Relaxed structures from a DFT study of a single Cu adatom on one layer of pseudomorphic Zn on Cu(111)

They can include metastable forms and reference structures, such as a clean host or a free molecule. Learned potentials proposed many of the starting structures, and made any amorphous part.

A clean slab (Cu48Zn16), relaxed in r2SCAN+rVV10 with the first 32 atoms held:
64
Lattice="10.0709 0 0 5.0354 8.7217 0 0 0 21.7" pbc="T T F"
Cu 1.259 0.727 2
Cu 3.777 0.727 2
Cu 6.294 0.727 2
Cu 8.812 0.727 2
Cu 2.518 2.907 2
Cu 5.035 2.907 2
Cu 7.553 2.907 2
Cu 10.071 2.907 2
Cu 3.777 5.088 2
Cu 6.294 5.088 2
Cu 8.812 5.088 2
Cu 11.33 5.088 2
Cu 5.035 7.268 2
Cu 7.553 7.268 2
Cu 10.071 7.268 2
Cu 12.589 7.268 2
Cu 2.518 1.454 4.056
Cu 5.035 1.454 4.056
Cu 7.553 1.454 4.056
Cu 10.071 1.454 4.056
Cu 3.777 3.634 4.056
Cu 6.294 3.634 4.056
Cu 8.812 3.634 4.056
Cu 11.33 3.634 4.056
Cu 5.035 5.814 4.056
Cu 7.553 5.814 4.056
Cu 10.071 5.814 4.056
Cu 12.589 5.814 4.056
Cu 6.294 7.995 4.056
Cu 8.812 7.995 4.056
Cu 11.33 7.995 4.056
Cu 13.848 7.995 4.056
Cu 0 0 6.109
Cu 2.518 0 6.109
Cu 5.035 0 6.109
Cu 7.553 0 6.109
Cu 1.259 2.18 6.109
Cu 3.777 2.18 6.109
Cu 6.294 2.18 6.109
Cu 8.812 2.18 6.109
Cu 2.518 4.361 6.109
Cu 5.035 4.361 6.109
Cu 7.553 4.361 6.109
Cu 10.071 4.361 6.109
Cu 3.777 6.541 6.109
Cu 6.294 6.541 6.109
Cu 8.812 6.541 6.109
Cu 11.33 6.541 6.109
Zn 1.259 0.727 8.355
Zn 3.777 0.727 8.355
Zn 6.294 0.727 8.355
Zn 8.812 0.727 8.355
Zn 2.518 2.907 8.355
Zn 5.035 2.907 8.355
Zn 7.553 2.907 8.355
Zn 10.071 2.907 8.355
Zn 3.777 5.088 8.355
Zn 6.294 5.088 8.355
Zn 8.812 5.088 8.355
Zn 11.33 5.088 8.355
Zn 5.035 7.268 8.355
Zn 7.553 7.268 8.355
Zn 10.071 7.268 8.355
Zn 12.589 7.268 8.355

A clean slab (Cu48Zn16), relaxed in PBEsol with the first 32 atoms held:
64
Lattice="10.08 0 0 5.04 8.7295 0 0 0 21.7195" pbc="T T F"
Cu 1.26 0.727 2.002
Cu 3.78 0.727 2.002
Cu 6.3 0.727 2.002
Cu 8.82 0.727 2.002
Cu 2.52 2.91 2.002
Cu 5.04 2.91 2.002
Cu 7.56 2.91 2.002
Cu 10.08 2.91 2.002
Cu 3.78 5.092 2.002
Cu 6.3 5.092 2.002
Cu 8.82 5.092 2.002
Cu 11.34 5.092 2.002
Cu 5.04 7.275 2.002
Cu 7.56 7.275 2.002
Cu 10.08 7.275 2.002
Cu 12.6 7.275 2.002
Cu 2.52 1.455 4.059
Cu 5.04 1.455 4.059
Cu 7.56 1.455 4.059
Cu 10.08 1.455 4.059
Cu 3.78 3.637 4.059
Cu 6.3 3.637 4.059
Cu 8.82 3.637 4.059
Cu 11.34 3.637 4.059
Cu 5.04 5.82 4.059
Cu 7.56 5.82 4.059
Cu 10.08 5.82 4.059
Cu 12.6 5.82 4.059
Cu 6.3 8.002 4.059
Cu 8.82 8.002 4.059
Cu 11.34 8.002 4.059
Cu 13.86 8.002 4.059
Cu 0 0 6.114
Cu 2.52 0 6.114
Cu 5.04 0 6.114
Cu 7.56 0 6.114
Cu 1.26 2.182 6.114
Cu 3.78 2.182 6.114
Cu 6.3 2.182 6.114
Cu 8.82 2.182 6.114
Cu 2.52 4.365 6.114
Cu 5.04 4.365 6.114
Cu 7.56 4.365 6.114
Cu 10.08 4.365 6.114
Cu 3.78 6.547 6.114
Cu 6.3 6.547 6.114
Cu 8.82 6.547 6.114
Cu 11.34 6.547 6.114
Zn 1.26 0.727 8.356
Zn 3.78 0.727 8.356
Zn 6.3 0.727 8.356
Zn 8.82 0.727 8.356
Zn 2.52 2.91 8.356
Zn 5.04 2.91 8.356
Zn 7.56 2.91 8.356
Zn 10.08 2.91 8.356
Zn 3.78 5.092 8.356
Zn 6.3 5.092 8.356
Zn 8.82 5.092 8.356
Zn 11.34 5.092 8.356
Zn 5.04 7.275 8.356
Zn 7.56 7.275 8.356
Zn 10.08 7.275 8.356
Zn 12.6 7.275 8.356

A clean slab (Cu48Zn16), relaxed in RPBE with the first 32 atoms held:
64
Lattice="10.3891 0 0 5.1946 8.9972 0 0 0 22.3857" pbc="T T F"
Cu 1.299 0.75 2.063
Cu 3.896 0.75 2.063
Cu 6.493 0.75 2.063
Cu 9.091 0.75 2.063
Cu 2.597 2.999 2.063
Cu 5.195 2.999 2.063
Cu 7.792 2.999 2.063
Cu 10.389 2.999 2.063
Cu 3.896 5.248 2.063
Cu 6.493 5.248 2.063
Cu 9.091 5.248 2.063
Cu 11.688 5.248 2.063
Cu 5.195 7.498 2.063
Cu 7.792 7.498 2.063
Cu 10.389 7.498 2.063
Cu 12.986 7.498 2.063
Cu 2.597 1.5 4.184
Cu 5.195 1.5 4.184
Cu 7.792 1.5 4.184
Cu 10.389 1.5 4.184
Cu 3.896 3.749 4.184
Cu 6.493 3.749 4.184
Cu 9.091 3.749 4.184
Cu 11.688 3.749 4.184
Cu 5.195 5.998 4.184
Cu 7.792 5.998 4.184
Cu 10.389 5.998 4.184
Cu 12.986 5.998 4.184
Cu 6.493 8.248 4.184
Cu 9.091 8.248 4.184
Cu 11.688 8.248 4.184
Cu 14.285 8.248 4.184
Cu 0 0 6.298
Cu 2.597 0 6.298
Cu 5.195 0 6.298
Cu 7.792 0 6.298
Cu 1.299 2.249 6.298
Cu 3.896 2.249 6.298
Cu 6.493 2.249 6.298
Cu 9.091 2.249 6.298
Cu 2.597 4.499 6.298
Cu 5.195 4.499 6.298
Cu 7.792 4.499 6.298
Cu 10.389 4.499 6.298
Cu 3.896 6.748 6.298
Cu 6.493 6.748 6.298
Cu 9.091 6.748 6.298
Cu 11.688 6.748 6.298
Zn 1.299 0.75 8.638
Zn 3.896 0.75 8.638
Zn 6.493 0.75 8.638
Zn 9.091 0.75 8.638
Zn 2.597 2.999 8.638
Zn 5.195 2.999 8.638
Zn 7.792 2.999 8.638
Zn 10.389 2.999 8.638
Zn 3.896 5.248 8.638
Zn 6.493 5.248 8.638
Zn 9.091 5.248 8.638
Zn 11.688 5.248 8.638
Zn 5.195 7.498 8.638
Zn 7.792 7.498 8.638
Zn 10.389 7.498 8.638
Zn 12.986 7.498 8.638
